Relaxed structures from a DFT study of an adlayer of EtCp on Rh(211)

They can include metastable forms and reference structures, such as a clean host or a free molecule. Learned potentials proposed many of the starting structures, and made any amorphous part.

A slab (C7H9Rh72), relaxed in rev-vdW-DF2 with the first 36 atoms held:
88
Lattice="10.4379 0 0 -2.0876 10.227 0 0 0 27.5" pbc="T T F"
Rh 9.394 0.852 6
Rh 7.307 2.557 6
Rh 5.219 4.261 6
Rh 3.131 5.966 6
Rh 1.044 7.67 6
Rh -1.044 9.375 6
Rh 3.479 0 6.778
Rh 1.392 1.704 6.778
Rh -0.696 3.409 6.778
Rh 7.654 5.114 6.778
Rh 5.567 6.818 6.778
Rh 3.479 8.523 6.778
Rh 5.915 0.852 7.556
Rh 3.827 2.557 7.556
Rh 1.74 4.261 7.556
Rh -0.348 5.966 7.556
Rh 8.002 7.67 7.556
Rh 5.915 9.375 7.556
Rh 0 0 8.334
Rh 8.35 1.704 8.334
Rh 6.263 3.409 8.334
Rh 4.175 5.114 8.334
Rh 2.088 6.818 8.334
Rh 0 8.523 8.334
Rh 2.436 0.852 9.112
Rh 0.348 2.557 9.112
Rh 8.698 4.261 9.112
Rh 6.611 5.966 9.112
Rh 4.523 7.67 9.112
Rh 2.436 9.375 9.112
Rh 6.959 0 9.89
Rh 4.871 1.704 9.89
Rh 2.783 3.409 9.89
Rh 0.696 5.114 9.89
Rh -1.392 6.818 9.89
Rh 6.959 8.523 9.89
Rh 9.382 0.838 10.661
Rh 7.295 2.547 10.66
Rh 5.212 4.253 10.658
Rh 3.124 5.953 10.661
Rh 1.031 7.655 10.662
Rh -1.053 9.363 10.663
Rh 1.378 1.689 11.386
Rh 9.716 3.393 11.398
Rh 7.627 5.101 11.421
Rh 5.56 6.789 11.421
Rh 3.468 8.493 11.399
Rh 1.38 10.211 11.387
Rh 5.919 0.844 12.177
Rh 3.828 2.558 12.176
Rh 1.732 4.265 12.177
Rh -0.366 5.978 12.195
Rh 8.002 7.669 12.188
Rh 5.929 9.361 12.193
Rh 8.354 1.69 13.039
Rh 6.258 3.404 13.041
Rh 4.171 5.108 13.04
Rh 2.072 6.819 13.039
Rh -0.003 8.532 13.042
Rh -2.08 10.225 13.034
Rh 2.43 0.844 13.689
Rh 0.348 2.54 13.692
Rh 8.712 4.22 13.683
Rh 4.479 7.676 13.683
Rh 2.416 9.371 13.694
Rh 6.58 5.928 13.819
Rh 4.829 1.664 14.416
Rh 2.752 3.36 14.415
Rh 0.687 5.051 14.409
Rh 4.812 10.207 14.409
Rh 9.021 6.756 14.468
Rh 6.898 8.478 14.464
H 0.233 0.535 15.983
C 6.65 6.035 15.979
H 5.98 5.212 16.254
C 8.1 5.953 16.264
C 6.277 7.438 16.263
H 8.588 5.022 16.558
C 8.591 7.268 16.563
H 5.265 7.724 16.558
C 7.454 8.201 16.589
C 0.29 0.196 17.03
H -0.895 7.487 17.05
H -0.825 9.922 17.16
H 6.516 10.018 17.203
C 7.473 9.492 17.361
H 0.277 1.083 17.679
H 7.51 9.232 18.438

A slab (C7H9Rh72), relaxed in rev-vdW-DF2 with the first 36 atoms held:
88
Lattice="10.4379 0 0 -2.0876 10.227 0 0 0 27.5" pbc="T T F"
Rh 9.394 0.852 6
Rh 7.307 2.557 6
Rh 5.219 4.261 6
Rh 3.131 5.966 6
Rh 1.044 7.67 6
Rh -1.044 9.375 6
Rh 3.479 0 6.778
Rh 1.392 1.704 6.778
Rh -0.696 3.409 6.778
Rh 7.654 5.114 6.778
Rh 5.567 6.818 6.778
Rh 3.479 8.523 6.778
Rh 5.915 0.852 7.556
Rh 3.827 2.557 7.556
Rh 1.74 4.261 7.556
Rh -0.348 5.966 7.556
Rh 8.002 7.67 7.556
Rh 5.915 9.375 7.556
Rh 0 0 8.334
Rh 8.35 1.704 8.334
Rh 6.263 3.409 8.334
Rh 4.175 5.114 8.334
Rh 2.088 6.818 8.334
Rh 0 8.523 8.334
Rh 2.436 0.852 9.112
Rh 0.348 2.557 9.112
Rh 8.698 4.261 9.112
Rh 6.611 5.966 9.112
Rh 4.523 7.67 9.112
Rh 2.436 9.375 9.112
Rh 6.959 0 9.89
Rh 4.871 1.704 9.89
Rh 2.783 3.409 9.89
Rh 0.696 5.114 9.89
Rh -1.392 6.818 9.89
Rh 6.959 8.523 9.89
Rh 9.387 0.843 10.658
Rh 7.3 2.542 10.66
Rh 5.207 4.247 10.66
Rh 3.122 5.955 10.662
Rh 1.032 7.655 10.662
Rh -1.055 9.364 10.661
Rh 1.365 1.692 11.422
Rh 9.736 3.378 11.422
Rh 7.645 5.085 11.398
Rh 5.555 6.802 11.388
Rh 3.467 8.508 11.387
Rh 1.366 10.209 11.399
Rh 5.902 0.857 12.183
Rh 3.814 2.566 12.192
Rh 1.739 4.261 12.184
Rh -0.331 5.95 12.195
Rh 8.009 7.662 12.177
Rh 5.916 9.377 12.177
Rh 8.347 1.699 13.043
Rh 6.251 3.413 13.031
Rh 4.174 5.122 13.039
Rh 2.099 6.817 13.042
Rh 0.004 8.508 13.04
Rh 8.345 10.222 13.041
Rh 2.45 0.808 13.682
Rh 8.656 4.266 13.683
Rh 6.594 5.961 13.695
Rh 4.517 7.659 13.692
Rh 2.436 9.354 13.694
Rh 0.314 2.518 13.83
Rh 4.877 1.65 14.415
Rh 2.746 3.344 14.449
Rh 8.987 6.796 14.409
Rh 6.917 8.48 14.416
Rh 4.844 10.172 14.416
Rh 0.642 5.078 14.464
C 0.436 2.628 15.993
H -0.236 1.811 16.28
C 1.889 2.534 16.265
H 5.117 2.886 16.265
C 0.076 4.035 16.276
H 2.365 1.592 16.544
C 1.275 4.774 16.547
C 2.413 3.841 16.568
H 9.511 4.333 16.585
H 4.104 5.108 16.86
H 1.32 5.756 17.022
C 4.756 3.091 17.302
C 3.69 4.18 17.293
H 4.386 2.149 17.732
H 5.639 3.406 17.877
H 3.422 4.43 18.339

A slab (C7H9Rh72), relaxed in rev-vdW-DF2 with the first 36 atoms held:
88
Lattice="10.4379 0 0 -2.0876 10.227 0 0 0 27.5" pbc="T T F"
Rh 9.394 0.852 6
Rh 7.307 2.557 6
Rh 5.219 4.261 6
Rh 3.131 5.966 6
Rh 1.044 7.67 6
Rh -1.044 9.375 6
Rh 3.479 0 6.778
Rh 1.392 1.704 6.778
Rh -0.696 3.409 6.778
Rh 7.654 5.114 6.778
Rh 5.567 6.818 6.778
Rh 3.479 8.523 6.778
Rh 5.915 0.852 7.556
Rh 3.827 2.557 7.556
Rh 1.74 4.261 7.556
Rh -0.348 5.966 7.556
Rh 8.002 7.67 7.556
Rh 5.915 9.375 7.556
Rh 0 0 8.334
Rh 8.35 1.704 8.334
Rh 6.263 3.409 8.334
Rh 4.175 5.114 8.334
Rh 2.088 6.818 8.334
Rh 0 8.523 8.334
Rh 2.436 0.852 9.112
Rh 0.348 2.557 9.112
Rh 8.698 4.261 9.112
Rh 6.611 5.966 9.112
Rh 4.523 7.67 9.112
Rh 2.436 9.375 9.112
Rh 6.959 0 9.89
Rh 4.871 1.704 9.89
Rh 2.783 3.409 9.89
Rh 0.696 5.114 9.89
Rh -1.392 6.818 9.89
Rh 6.959 8.523 9.89
Rh 9.384 0.84 10.664
Rh 7.295 2.542 10.662
Rh 5.209 4.251 10.658
Rh 3.124 5.957 10.657
Rh 1.036 7.658 10.658
Rh -1.056 9.361 10.662
Rh 1.38 1.689 11.387
Rh 9.729 3.394 11.387
Rh 7.629 5.097 11.399
Rh 5.538 6.806 11.423
Rh 3.474 8.492 11.423
Rh 1.381 10.199 11.399
Rh 5.93 0.839 12.193
Rh 3.833 2.55 12.177
Rh 1.741 4.263 12.176
Rh -0.356 5.969 12.177
Rh 7.986 7.682 12.192
Rh 5.914 9.373 12.187
Rh -0.003 0.009 13.041
Rh 8.36 1.704 13.04
Rh 6.266 3.395 13.04
Rh 4.17 5.109 13.034
Rh 2.084 6.812 13.034
Rh -0.014 8.523 13.04
Rh 2.417 0.848 13.694
Rh 0.342 2.549 13.691
Rh 8.698 4.242 13.694
Rh 6.623 5.925 13.683
Rh 2.394 9.379 13.683
Rh 4.491 7.633 13.835
Rh 4.811 1.684 14.408
Rh 2.744 3.368 14.415
Rh 0.664 5.066 14.415
Rh 9.038 6.755 14.407
Rh 6.932 8.455 14.463
Rh 4.811 10.188 14.464
C 4.553 7.713 16.015
H 3.983 5.643 16.185
H 2.627 6.77 16.198
C 6.02 7.644 16.259
C 4.205 9.14 16.262
C 3.656 6.625 16.573
H 6.504 6.712 16.557
C 6.525 8.955 16.556
H 3.198 9.435 16.564
C 5.396 9.885 16.556
H 7.52 0.641 17.026
H 7.482 9.176 17.029
C 3.656 6.606 18.109
H 2.997 5.809 18.482
H 4.667 6.425 18.505
H 3.3 7.563 18.52

A slab (C7H9Rh72), relaxed in rev-vdW-DF2 with the first 36 atoms held:
88
Lattice="10.4379 0 0 -2.0876 10.227 0 0 0 27.5" pbc="T T F"
Rh 9.394 0.852 6
Rh 7.307 2.557 6
Rh 5.219 4.261 6
Rh 3.131 5.966 6
Rh 1.044 7.67 6
Rh -1.044 9.375 6
Rh 3.479 0 6.778
Rh 1.392 1.704 6.778
Rh -0.696 3.409 6.778
Rh 7.654 5.114 6.778
Rh 5.567 6.818 6.778
Rh 3.479 8.523 6.778
Rh 5.915 0.852 7.556
Rh 3.827 2.557 7.556
Rh 1.74 4.261 7.556
Rh -0.348 5.966 7.556
Rh 8.002 7.67 7.556
Rh 5.915 9.375 7.556
Rh 0 0 8.334
Rh 8.35 1.704 8.334
Rh 6.263 3.409 8.334
Rh 4.175 5.114 8.334
Rh 2.088 6.818 8.334
Rh 0 8.523 8.334
Rh 2.436 0.852 9.112
Rh 0.348 2.557 9.112
Rh 8.698 4.261 9.112
Rh 6.611 5.966 9.112
Rh 4.523 7.67 9.112
Rh 2.436 9.375 9.112
Rh 6.959 0 9.89
Rh 4.871 1.704 9.89
Rh 2.783 3.409 9.89
Rh 0.696 5.114 9.89
Rh -1.392 6.818 9.89
Rh 6.959 8.523 9.89
Rh 9.387 0.839 10.661
Rh 7.295 2.543 10.661
Rh 5.209 4.249 10.664
Rh 3.12 5.95 10.662
Rh 1.031 7.66 10.661
Rh -1.051 9.365 10.658
Rh 1.384 1.675 11.421
Rh 9.732 3.38 11.397
Rh 7.643 5.098 11.384
Rh 5.553 6.802 11.387
Rh 3.454 8.506 11.397
Rh 1.365 10.214 11.42
Rh 5.899 0.864 12.19
Rh 3.823 2.555 12.188
Rh 1.757 4.246 12.2
Rh -0.339 5.955 12.182
Rh 8.005 7.671 12.176
Rh 5.907 9.378 12.176
Rh 8.334 1.705 13.038
Rh 6.259 3.42 13.039
Rh 4.181 5.112 13.043
Rh 2.095 6.807 13.035
Rh -0.003 8.518 13.042
Rh 8.346 10.219 13.041
Rh 0.306 2.559 13.679
Rh 8.675 4.258 13.688
Rh 6.602 5.957 13.69
Rh 4.523 7.652 13.693
Rh 2.45 9.335 13.681
Rh 2.405 0.815 13.824
Rh 0.635 5.1 14.414
Rh 8.997 6.781 14.414
Rh 6.928 8.474 14.415
Rh 4.865 10.164 14.406
Rh 4.85 1.644 14.457
Rh 2.725 3.358 14.485
C 2.512 0.921 15.986
H -0.022 2.297 16.15
H 1.848 0.096 16.272
C 3.964 0.829 16.257
C 2.124 2.321 16.315
H 0.707 4.778 16.499
H 2.361 10.12 16.54
C 4.464 2.141 16.556
C 3.329 3.063 16.577
C 0.754 2.61 16.88
H 5.424 2.367 17.021
H 3.376 4.043 17.055
C 0.51 4.044 17.323
H -0.532 4.194 17.638
H 0.616 1.938 17.751
H 1.175 4.339 18.148

A slab (C7H9Rh72), relaxed in rev-vdW-DF2 with the first 36 atoms held:
88
Lattice="10.4379 0 0 -2.0876 10.227 0 0 0 27.5" pbc="T T F"
Rh 9.394 0.852 6
Rh 7.307 2.557 6
Rh 5.219 4.261 6
Rh 3.131 5.966 6
Rh 1.044 7.67 6
Rh -1.044 9.375 6
Rh 3.479 0 6.778
Rh 1.392 1.704 6.778
Rh -0.696 3.409 6.778
Rh 7.654 5.114 6.778
Rh 5.567 6.818 6.778
Rh 3.479 8.523 6.778
Rh 5.915 0.852 7.556
Rh 3.827 2.557 7.556
Rh 1.74 4.261 7.556
Rh -0.348 5.966 7.556
Rh 8.002 7.67 7.556
Rh 5.915 9.375 7.556
Rh 0 0 8.334
Rh 8.35 1.704 8.334
Rh 6.263 3.409 8.334
Rh 4.175 5.114 8.334
Rh 2.088 6.818 8.334
Rh 0 8.523 8.334
Rh 2.436 0.852 9.112
Rh 0.348 2.557 9.112
Rh 8.698 4.261 9.112
Rh 6.611 5.966 9.112
Rh 4.523 7.67 9.112
Rh 2.436 9.375 9.112
Rh 6.959 0 9.89
Rh 4.871 1.704 9.89
Rh 2.783 3.409 9.89
Rh 0.696 5.114 9.89
Rh -1.392 6.818 9.89
Rh 6.959 8.523 9.89
Rh 9.382 0.837 10.663
Rh 7.297 2.543 10.664
Rh 5.208 4.247 10.657
Rh 3.119 5.957 10.66
Rh 1.036 7.662 10.657
Rh -1.05 9.361 10.662
Rh 1.38 1.675 11.399
Rh 9.729 3.392 11.388
Rh 7.642 5.099 11.384
Rh 5.541 6.802 11.397
Rh 3.451 8.511 11.425
Rh 1.386 10.196 11.425
Rh 5.913 0.848 12.186
Rh 3.841 2.544 12.188
Rh 1.743 4.254 12.175
Rh -0.348 5.968 12.177
Rh 7.994 7.676 12.179
Rh 5.897 9.389 12.196
Rh 10.425 0.001 13.04
Rh 8.347 1.71 13.045
Rh 6.274 3.41 13.036
Rh 4.179 5.095 13.027
Rh 2.077 6.814 13.036
Rh -0.002 8.518 13.044
Rh 2.395 0.857 13.683
Rh 0.329 2.553 13.694
Rh 8.691 4.252 13.691
Rh 6.616 5.946 13.687
Rh 4.529 7.629 13.683
Rh 2.407 9.334 13.857
Rh 4.819 1.677 14.446
Rh 2.722 3.39 14.404
Rh 0.653 5.073 14.415
Rh 9.015 6.767 14.418
Rh 6.95 8.46 14.411
Rh 4.844 10.16 14.481
H 4.167 6.633 15.675
C 2.538 9.511 16.039
C 4.227 0.69 16.276
H 1.866 8.699 16.336
C 3.993 9.442 16.357
C 6.55 0.567 16.542
C 5.403 1.472 16.534
H 3.211 0.968 16.56
C 4.052 6.895 16.751
H 5.719 8.275 16.889
H 7.504 0.828 17.004
H 5.424 2.469 16.977
H 2.978 6.827 16.98
C 4.627 8.267 17.07
H 4.578 6.11 17.315
H 4.505 8.457 18.155

A slab (C14H18Rh72), relaxed in rev-vdW-DF2 with the first 36 atoms held:
104
Lattice="10.4379 0 0 -2.0876 10.227 0 0 0 27.5" pbc="T T F"
Rh 9.394 0.852 6
Rh 7.307 2.557 6
Rh 5.219 4.261 6
Rh 3.131 5.966 6
Rh 1.044 7.67 6
Rh -1.044 9.375 6
Rh 3.479 0 6.778
Rh 1.392 1.704 6.778
Rh -0.696 3.409 6.778
Rh 7.654 5.114 6.778
Rh 5.567 6.818 6.778
Rh 3.479 8.523 6.778
Rh 5.915 0.852 7.556
Rh 3.827 2.557 7.556
Rh 1.74 4.261 7.556
Rh -0.348 5.966 7.556
Rh 8.002 7.67 7.556
Rh 5.915 9.375 7.556
Rh 0 0 8.334
Rh 8.35 1.704 8.334
Rh 6.263 3.409 8.334
Rh 4.175 5.114 8.334
Rh 2.088 6.818 8.334
Rh 0 8.523 8.334
Rh 2.436 0.852 9.112
Rh 0.348 2.557 9.112
Rh 8.698 4.261 9.112
Rh 6.611 5.966 9.112
Rh 4.523 7.67 9.112
Rh 2.436 9.375 9.112
Rh 6.959 0 9.89
Rh 4.871 1.704 9.89
Rh 2.783 3.409 9.89
Rh 0.696 5.114 9.89
Rh -1.392 6.818 9.89
Rh 6.959 8.523 9.89
Rh 9.388 0.845 10.663
Rh 7.298 2.541 10.663
Rh 5.207 4.251 10.662
Rh 3.125 5.958 10.663
Rh 1.036 7.655 10.663
Rh -1.056 9.364 10.662
Rh 1.373 1.702 11.414
Rh 9.743 3.389 11.412
Rh 7.639 5.093 11.401
Rh 5.548 6.815 11.414
Rh 3.481 8.503 11.412
Rh 1.376 10.207 11.401
Rh 5.925 0.841 12.201
Rh 3.819 2.564 12.193
Rh 1.743 4.264 12.189
Rh -0.338 5.955 12.201
Rh 7.994 7.677 12.193
Rh 5.918 9.377 12.189
Rh 10.433 0.005 13.036
Rh 8.359 1.701 13.036
Rh 6.255 3.402 13.03
Rh 4.17 5.118 13.036
Rh 2.096 6.815 13.036
Rh -0.007 8.515 13.031
Rh 2.438 0.812 13.68
Rh 8.665 4.253 13.681
Rh 6.613 5.925 13.679
Rh 2.402 9.366 13.681
Rh 0.306 2.522 13.835
Rh 4.481 7.636 13.835
Rh 4.85 1.671 14.404
Rh 9.025 6.784 14.404
Rh 2.744 3.336 14.465
Rh 0.654 5.08 14.471
Rh 6.919 8.449 14.465
Rh 4.83 10.195 14.47
C 0.393 2.657 15.99
C 4.567 7.774 15.991
H -0.313 1.871 16.281
C 1.841 2.507 16.261
C 0.086 4.077 16.284
H 3.859 6.99 16.282
C 6.015 7.62 16.261
C 4.264 9.194 16.285
H 5.065 2.662 16.389
H -1.218 7.726 16.41
H 2.285 1.545 16.522
H 6.457 6.656 16.521
C 2.416 3.788 16.582
H 9.534 4.407 16.605
C 1.314 4.767 16.557
C 6.594 8.899 16.581
H 3.276 9.527 16.607
C 5.494 9.881 16.556
H 4.181 4.941 16.943
H 8.376 10.033 16.92
H 7.663 0.631 17.038
H 1.392 5.743 17.041
C 4.679 2.894 17.411
C 3.684 4.048 17.359
C -1.596 7.988 17.428
C 7.865 9.156 17.354
H 4.233 1.978 17.825
H 8.383 7.089 17.865
H 5.555 3.156 18.023
H -0.713 8.25 18.03
H 3.392 4.319 18.394
H 7.578 9.452 18.383

A slab (C14H18Rh72), relaxed in rev-vdW-DF2 with the first 36 atoms held:
104
Lattice="10.4379 0 0 -2.0876 10.227 0 0 0 27.5" pbc="T T F"
Rh 9.394 0.852 6
Rh 7.307 2.557 6
Rh 5.219 4.261 6
Rh 3.131 5.966 6
Rh 1.044 7.67 6
Rh -1.044 9.375 6
Rh 3.479 0 6.778
Rh 1.392 1.704 6.778
Rh -0.696 3.409 6.778
Rh 7.654 5.114 6.778
Rh 5.567 6.818 6.778
Rh 3.479 8.523 6.778
Rh 5.915 0.852 7.556
Rh 3.827 2.557 7.556
Rh 1.74 4.261 7.556
Rh -0.348 5.966 7.556
Rh 8.002 7.67 7.556
Rh 5.915 9.375 7.556
Rh 0 0 8.334
Rh 8.35 1.704 8.334
Rh 6.263 3.409 8.334
Rh 4.175 5.114 8.334
Rh 2.088 6.818 8.334
Rh 0 8.523 8.334
Rh 2.436 0.852 9.112
Rh 0.348 2.557 9.112
Rh 8.698 4.261 9.112
Rh 6.611 5.966 9.112
Rh 4.523 7.67 9.112
Rh 2.436 9.375 9.112
Rh 6.959 0 9.89
Rh 4.871 1.704 9.89
Rh 2.783 3.409 9.89
Rh 0.696 5.114 9.89
Rh -1.392 6.818 9.89
Rh 6.959 8.523 9.89
Rh 9.386 0.837 10.664
Rh 7.293 2.546 10.659
Rh 5.212 4.254 10.663
Rh 3.124 5.951 10.664
Rh 1.032 7.659 10.658
Rh -1.048 9.371 10.658
Rh 1.39 1.681 11.416
Rh 9.727 3.391 11.399
Rh 7.629 5.115 11.421
Rh 5.571 6.793 11.422
Rh 3.464 8.503 11.4
Rh 1.369 10.22 11.413
Rh 5.907 0.856 12.195
Rh 3.825 2.557 12.192
Rh 1.757 4.246 12.201
Rh -0.357 5.966 12.185
Rh 8 7.675 12.181
Rh 5.931 9.36 12.199
Rh 8.344 1.703 13.027
Rh 6.258 3.413 13.023
Rh 4.174 5.104 13.026
Rh 2.08 6.809 13.032
Rh -0.007 8.527 13.03
Rh 8.351 10.214 13.044
Rh 0.31 2.554 13.678
Rh 8.701 4.232 13.678
Rh 4.483 7.669 13.673
Rh 2.436 9.34 13.676
Rh 2.402 0.808 13.831
Rh 6.577 5.93 13.897
Rh 0.666 5.087 14.407
Rh -1.385 6.806 14.437
Rh 4.848 10.212 14.397
Rh 4.844 1.651 14.46
Rh 2.715 3.351 14.503
Rh 6.903 8.496 14.501
C 2.535 0.893 15.985
C 7.138 5.503 16.012
C 5.913 6.244 15.981
H 7.206 4.422 16.149
H 4.921 5.804 16.103
H -0.018 2.213 16.187
H 1.885 0.059 16.278
C 3.99 0.821 16.256
C 2.127 2.286 16.323
C 8.241 6.432 16.332
C 6.199 7.655 16.356
H 7.63 0.247 16.461
H 0.597 4.682 16.549
C 7.632 7.753 16.514
H 2.396 10.117 16.538
C 4.472 2.139 16.561
C 3.322 3.045 16.588
H 4.193 8.322 16.666
C 0.759 2.53 16.913
H 9.093 6.112 16.939
H 5.425 2.372 17.038
H 8.139 8.563 17.039
H 3.347 4.012 17.096
C 5.175 8.421 17.164
C 0.486 3.949 17.386
C 5.486 9.893 17.415
H 0.655 1.84 17.775
H -0.54 4.045 17.77
H 6.459 10.03 17.912
H 6.798 0.133 18.041
H 5.078 7.905 18.141
H 1.186 4.263 18.175

A slab (C14H18Rh72), relaxed in rev-vdW-DF2 with the first 36 atoms held:
104
Lattice="10.4379 0 0 -2.0876 10.227 0 0 0 27.5" pbc="T T F"
Rh 9.394 0.852 6
Rh 7.307 2.557 6
Rh 5.219 4.261 6
Rh 3.131 5.966 6
Rh 1.044 7.67 6
Rh -1.044 9.375 6
Rh 3.479 0 6.778
Rh 1.392 1.704 6.778
Rh -0.696 3.409 6.778
Rh 7.654 5.114 6.778
Rh 5.567 6.818 6.778
Rh 3.479 8.523 6.778
Rh 5.915 0.852 7.556
Rh 3.827 2.557 7.556
Rh 1.74 4.261 7.556
Rh -0.348 5.966 7.556
Rh 8.002 7.67 7.556
Rh 5.915 9.375 7.556
Rh 0 0 8.334
Rh 8.35 1.704 8.334
Rh 6.263 3.409 8.334
Rh 4.175 5.114 8.334
Rh 2.088 6.818 8.334
Rh 0 8.523 8.334
Rh 2.436 0.852 9.112
Rh 0.348 2.557 9.112
Rh 8.698 4.261 9.112
Rh 6.611 5.966 9.112
Rh 4.523 7.67 9.112
Rh 2.436 9.375 9.112
Rh 6.959 0 9.89
Rh 4.871 1.704 9.89
Rh 2.783 3.409 9.89
Rh 0.696 5.114 9.89
Rh -1.392 6.818 9.89
Rh 6.959 8.523 9.89
Rh 9.388 0.845 10.662
Rh 7.298 2.542 10.663
Rh 5.207 4.251 10.663
Rh 3.125 5.958 10.663
Rh 1.036 7.655 10.664
Rh -1.056 9.364 10.663
Rh 1.373 1.701 11.413
Rh 9.743 3.389 11.412
Rh 7.639 5.094 11.4
Rh 5.547 6.815 11.414
Rh 3.481 8.503 11.412
Rh 1.375 10.206 11.402
Rh 5.923 0.842 12.2
Rh 3.819 2.563 12.193
Rh 1.743 4.263 12.189
Rh -0.334 5.952 12.196
Rh 7.994 7.678 12.192
Rh 5.916 9.377 12.188
Rh 10.431 0.005 13.034
Rh 8.359 1.702 13.035
Rh 6.255 3.401 13.029
Rh 4.171 5.118 13.037
Rh 2.097 6.814 13.036
Rh -0.011 8.51 13.038
Rh 2.436 0.811 13.679
Rh 8.664 4.255 13.682
Rh 6.615 5.927 13.681
Rh 2.401 9.365 13.681
Rh 0.305 2.522 13.833
Rh 4.482 7.636 13.838
Rh 4.848 1.67 14.403
Rh 9.017 6.778 14.402
Rh 2.743 3.335 14.464
Rh 0.651 5.082 14.473
Rh 6.924 8.45 14.464
Rh 4.829 10.195 14.467
C 0.393 2.65 15.989
C 4.568 7.779 15.998
H -0.314 1.864 16.277
C 1.841 2.497 16.258
C 0.089 4.069 16.285
H 3.862 6.994 16.29
C 6.016 7.635 16.265
C 4.259 9.201 16.286
H 5.049 2.611 16.402
H 2.283 1.532 16.515
H 6.47 6.681 16.542
C 2.419 3.776 16.581
H -0.899 4.401 16.609
C 1.319 4.756 16.557
C 6.59 8.921 16.57
H 3.268 9.531 16.603
C 5.486 9.895 16.556
H 4.198 4.913 16.922
H 8.383 10.047 16.91
H 7.648 0.65 17.027
H 1.4 5.732 17.041
H 8.569 8.305 17.084
C 7.885 9.144 17.302
C 4.67 2.867 17.422
C 3.69 4.033 17.353
H 4.213 1.965 17.855
H 5.553 3.129 18.024
H 3.403 4.323 18.384
C 7.683 9.277 18.82
H 7.038 10.134 19.062
H 7.21 8.373 19.233
H -1.791 9.423 19.329

A slab (C14H18Rh72), relaxed in rev-vdW-DF2 with the first 36 atoms held:
104
Lattice="10.4379 0 0 -2.0876 10.227 0 0 0 27.5" pbc="T T F"
Rh 9.394 0.852 6
Rh 7.307 2.557 6
Rh 5.219 4.261 6
Rh 3.131 5.966 6
Rh 1.044 7.67 6
Rh -1.044 9.375 6
Rh 3.479 0 6.778
Rh 1.392 1.704 6.778
Rh -0.696 3.409 6.778
Rh 7.654 5.114 6.778
Rh 5.567 6.818 6.778
Rh 3.479 8.523 6.778
Rh 5.915 0.852 7.556
Rh 3.827 2.557 7.556
Rh 1.74 4.261 7.556
Rh -0.348 5.966 7.556
Rh 8.002 7.67 7.556
Rh 5.915 9.375 7.556
Rh 0 0 8.334
Rh 8.35 1.704 8.334
Rh 6.263 3.409 8.334
Rh 4.175 5.114 8.334
Rh 2.088 6.818 8.334
Rh 0 8.523 8.334
Rh 2.436 0.852 9.112
Rh 0.348 2.557 9.112
Rh 8.698 4.261 9.112
Rh 6.611 5.966 9.112
Rh 4.523 7.67 9.112
Rh 2.436 9.375 9.112
Rh 6.959 0 9.89
Rh 4.871 1.704 9.89
Rh 2.783 3.409 9.89
Rh 0.696 5.114 9.89
Rh -1.392 6.818 9.89
Rh 6.959 8.523 9.89
Rh 9.38 0.844 10.665
Rh 7.301 2.549 10.664
Rh 5.21 4.246 10.663
Rh 3.118 5.954 10.664
Rh 1.043 7.666 10.655
Rh -1.052 9.363 10.656
Rh 1.375 1.685 11.402
Rh 9.713 3.412 11.43
Rh 7.655 5.091 11.417
Rh 5.553 6.798 11.403
Rh 3.458 8.517 11.413
Rh 1.389 10.204 11.414
Rh 5.915 0.855 12.192
Rh 3.837 2.548 12.199
Rh 1.725 4.267 12.206
Rh -0.34 5.963 12.174
Rh 8.006 7.662 12.179
Rh 5.897 9.387 12.199
Rh 8.341 1.707 13.034
Rh 6.265 3.403 13.029
Rh 4.172 5.103 13.031
Rh 2.079 6.82 13.036
Rh 0.003 8.517 13.026
Rh 8.34 10.215 13.036
Rh 2.396 0.845 13.678
Rh 0.35 2.516 13.679
Rh 6.579 5.967 13.683
Rh 4.528 7.63 13.68
Rh 2.401 9.326 13.814
Rh 8.669 4.238 13.88
Rh 2.757 3.378 14.409
Rh -1.386 6.847 14.423
Rh 6.926 8.49 14.402
Rh 4.808 1.644 14.48
Rh 0.686 5.059 14.481
Rh 4.835 10.16 14.483
C 8.992 3.78 15.989
C 8.101 4.904 16.016
C 2.455 9.396 15.962
H 8.688 2.742 16.134
H 7.018 4.835 16.137
H 1.797 8.561 16.23
C 4.136 0.563 16.25
C -0.093 4.281 16.319
C 3.904 9.34 16.262
H 3.888 3.844 16.358
C 8.847 6.128 16.378
H 3.108 0.821 16.512
C -0.187 5.704 16.506
H -1.262 8.954 16.471
C 6.451 0.436 16.574
C 5.291 1.346 16.605
H 4.405 8.417 16.557
H 0.667 3.646 16.78
H 7.216 7.408 16.909
H 0.566 6.306 17.015
H 7.385 0.669 17.09
H 6.196 3.194 17.169
C 8.229 7.168 17.293
C 5.312 2.596 17.446
C 4.058 3.461 17.391
C -1.399 8.457 17.447
H 3.162 2.902 17.703
H -0.402 8.261 17.872
H 4.153 4.34 18.046
H 8.524 9.159 18.119
H 8.077 6.708 18.291
H 5.486 2.283 18.495
